Relaxed structures: R-3m NaErS2(0001) on F-43m GaAs(111)B

4 cells of NaErS2(0001) on 4 of GaAs(111)B, with [2-1-10] along [10-1]; the film is strained by +2.1% and +2.1% in the plane and −1.7% along its normal. The learned potential PET-MAD placed the film on the substrate, for up to three pairs of terminations. DFT then relaxed up to 6 Å on each side of the interface, with the rest of the substrate held and the rest of the film rigid, and the same atoms of each slab alone.

The interface (28 As, 12 Er, 28 Ga, 12 Na and 24 S atoms), relaxed in r2SCAN+rVV10:
104
Lattice="7.9899 0 0 -3.9949 6.9194 0 0 0 56" pbc="T T F"
Ga 3.992 2.481 7.606
Ga -2.154 5.673 7.606
Ga 2.153 5.671 7.602
As -0.003 0.291 7.69
As -1.746 3.308 7.688
As 1.741 3.31 7.687
As 0 6.915 7.75
Ga 0.002 0.004 10.171
Ga -1.991 3.454 10.171
Ga 1.993 3.455 10.168
Ga 0.003 6.918 10.246
As 1.993 1.155 11.035
As 6.001 1.155 11.036
As 0.002 4.604 11.035
As 3.996 4.611 11.025
Ga 1.998 1.153 13.472
Ga 5.992 1.153 13.472
Ga 0 4.613 13.472
Ga 3.995 4.613 13.472
As 0 2.307 14.288
As 3.995 2.307 14.288
As -1.998 5.766 14.288
As 1.998 5.766 14.288
Ga 0 2.307 16.734
Ga 3.995 2.307 16.734
Ga -1.998 5.766 16.734
Ga 1.998 5.766 16.734
As 0 0 17.55
As 3.995 0 17.55
As -1.997 3.46 17.55
As 1.997 3.46 17.55
Ga 0 0 19.996
Ga 3.995 0 19.996
Ga -1.997 3.46 19.996
Ga 1.997 3.46 19.996
As 1.998 1.153 20.811
As 5.992 1.153 20.811
As 0 4.613 20.811
As 3.995 4.613 20.811
Ga 1.998 1.153 23.258
Ga 5.992 1.153 23.258
Ga 0 4.613 23.258
Ga 3.995 4.613 23.258
As 0.004 2.306 24.048
As 4 2.31 23.97
As -1.995 5.769 24.084
As 1.979 5.761 24.187
Ga 4.128 2.399 26.347
Ga -0.076 2.228 26.485
Ga -2.093 5.737 26.538
Ga 2.132 5.873 26.716
As 2.014 3.387 27.281
As 3.892 0.13 27.384
As -1.981 3.457 27.466
As 0.094 0.053 27.599
Ga 2.921 1.846 28.974
Na -0.087 4.647 29.434
Na 6.14 1.11 29.458
S 3.882 2.264 31.015
S -0.042 2.344 31.111
S -2.031 5.773 31.13
S 1.896 5.769 31.118
Er -2.015 3.516 32.547
Er 3.949 6.91 32.496
Er 1.899 3.49 32.565
Er -0.086 6.873 32.587
S 1.927 1.172 34.019
S 5.915 1.179 33.979
S 3.93 4.597 33.99
S -0.071 4.601 34.064
Na -0.07 2.311 35.782
Na 3.925 2.311 35.782
Na -2.067 5.77 35.782
Na 1.928 5.77 35.782
S 3.927 0.003 37.539
S 7.921 0.003 37.539
S 1.929 3.463 37.539
S 5.924 3.463 37.539
Er 1.928 1.158 39.001
Er 5.923 1.158 39.001
Er -0.069 4.618 39.001
Er 3.926 4.618 39.001
S -0.069 2.311 40.462
S 3.926 2.311 40.462
S -2.067 5.771 40.462
S 1.928 5.771 40.462
Na 3.925 0.004 42.219
Na 7.92 0.004 42.219
Na 1.928 3.464 42.219
Na 5.923 3.464 42.219
S 1.952 1.143 43.99
S 5.898 1.171 43.99
S -0.094 4.631 43.99
S 3.949 4.603 43.99
Er -0.048 2.297 45.447
Er 1.949 5.757 45.447
Er 3.905 2.322 45.521
Er -2.088 5.782 45.521
S 7.906 0.014 46.951
S 1.913 3.474 46.951
S 5.942 3.452 47.019
S -0.051 6.912 47.019
Na 5.953 1.14 48.352
Na -0.04 4.6 48.352

The strained slab of R-3m NaErS2(0001) alone (12 Er, 12 Na and 24 S atoms), relaxed in r2SCAN+rVV10:
48
Lattice="7.9899 0 0 -3.9949 6.9194 0 0 0 32" pbc="T T F"
Na 5.901 1.178 6.712
Na -0.091 4.638 6.712
S -0.077 2.323 8.044
S 1.921 5.782 8.044
S 3.945 2.308 8.105
S -2.048 5.767 8.105
Er 1.963 3.452 9.511
Er 3.961 6.911 9.511
Er 3.911 0.02 9.573
Er 5.909 3.48 9.573
S 5.955 1.147 11.009
S 1.915 1.173 11.005
S -0.038 4.606 11.009
S 3.912 4.632 11.005
Na -0.061 2.313 12.781
Na 3.933 2.313 12.781
Na -2.059 5.773 12.781
Na 1.936 5.773 12.781
S 3.935 0.006 14.538
S 7.93 0.006 14.538
S 1.937 3.466 14.538
S 5.932 3.466 14.538
Er 1.937 1.161 15.999
Er 5.931 1.161 15.999
Er -0.061 4.621 15.999
Er 3.934 4.621 15.999
S -0.061 2.313 17.46
S 3.934 2.313 17.46
S -2.059 5.773 17.46
S 1.936 5.773 17.46
Na 3.934 0.007 19.217
Na 7.928 0.007 19.217
Na 1.936 3.466 19.217
Na 5.931 3.466 19.217
S 1.96 1.145 20.988
S 5.906 1.173 20.988
S -0.086 4.633 20.988
S 3.957 4.605 20.988
Er -0.04 2.3 22.446
Er 1.958 5.76 22.446
Er 3.913 2.325 22.52
Er -2.08 5.784 22.52
S 7.914 0.017 23.95
S 1.921 3.476 23.95
S 5.95 3.455 24.018
S -0.043 6.915 24.018
Na 5.961 1.143 25.351
Na -0.032 4.603 25.351

The interface (28 As, 12 Er, 28 Ga, 12 Na and 24 S atoms), relaxed in r2SCAN+rVV10:
104
Lattice="7.9899 0 0 -3.9949 6.9194 0 0 0 57.6" pbc="T T F"
As -2.003 5.761 7.054
Ga -2.003 3.704 8.612
Ga -3.782 6.794 8.62
Ga -0.223 6.79 8.622
As 5.984 1.148 9.141
Ga 1.994 3.463 9.495
As 1.994 1.129 9.76
As -0.03 4.619 9.761
As 4.017 4.624 9.764
Ga 5.992 1.155 11.858
Ga 1.997 1.166 12.182
Ga 0.011 4.606 12.181
Ga 3.985 4.607 12.185
As 0 2.307 12.916
As 3.995 2.307 12.916
As -1.998 5.766 12.916
As 1.998 5.766 12.916
Ga 0 2.307 15.362
Ga 3.995 2.307 15.362
Ga -1.998 5.766 15.362
Ga 1.998 5.766 15.362
As 0 0 16.178
As 3.995 0 16.178
As -1.997 3.46 16.178
As 1.997 3.46 16.178
Ga 0 0 18.624
Ga 3.995 0 18.624
Ga -1.997 3.46 18.624
Ga 1.997 3.46 18.624
As 1.998 1.153 19.44
As 5.992 1.153 19.44
As 0 4.613 19.44
As 3.995 4.613 19.44
Ga 1.998 1.153 21.886
Ga 5.992 1.153 21.886
Ga 0 4.613 21.886
Ga 3.995 4.613 21.886
As 0 2.307 22.702
As 3.995 2.307 22.702
As -1.998 5.766 22.702
As 1.998 5.766 22.702
Ga -0.003 2.277 25.15
Ga 3.989 2.3 25.162
Ga -2.014 5.791 25.159
Ga 2.008 5.795 25.157
As -1.977 3.476 25.948
As 1.967 3.481 25.947
As 7.988 0 25.982
As -0.003 6.899 26.018
Ga 2.456 3.173 28.306
Ga 5.541 3.174 28.312
Ga -0.002 0.013 28.428
Ga 3.989 0.524 28.427
As 3.991 4.661 29.436
As 1.92 1.145 29.502
As 6.063 1.13 29.504
Na 2.108 3.349 31.755
Na 5.988 3.348 31.752
S 0.054 2.206 33.209
S 4.05 2.189 33.247
S -1.946 5.615 33.261
S 2.058 5.615 33.266
Er 2.048 0.998 34.648
Er 6.051 0.998 34.65
Er 0.055 4.505 34.703
Er 4.05 4.503 34.718
S 2.047 3.311 36.168
S 6.05 3.312 36.169
S 0.053 6.811 36.159
S 4.049 6.813 36.164
Na 0.053 2.18 37.908
Na 4.048 2.18 37.908
Na -1.944 5.64 37.908
Na 2.051 5.64 37.908
S 2.051 1.025 39.665
S 6.046 1.025 39.665
S 0.053 4.485 39.665
S 4.048 4.485 39.665
Er 2.052 3.333 41.127
Er 6.047 3.333 41.127
Er 0.055 6.793 41.127
Er 4.049 6.793 41.127
S 0.054 2.18 42.588
S 4.049 2.18 42.588
S -1.944 5.64 42.588
S 2.051 5.64 42.588
Na 2.051 1.027 44.345
Na 6.046 1.027 44.345
Na 0.053 4.487 44.345
Na 4.048 4.487 44.345
S 2.05 3.361 46.116
S 6.045 3.361 46.116
S 0.053 6.765 46.116
S 4.048 6.765 46.116
Er 0.053 2.155 47.574
Er 4.048 2.155 47.574
Er -1.944 5.663 47.647
Er 2.05 5.663 47.647
S 2.052 1.044 49.077
S 6.047 1.044 49.077
S 0.053 4.465 49.145
S 4.048 4.465 49.145
Na 2.051 3.299 50.478
Na 6.046 3.299 50.478
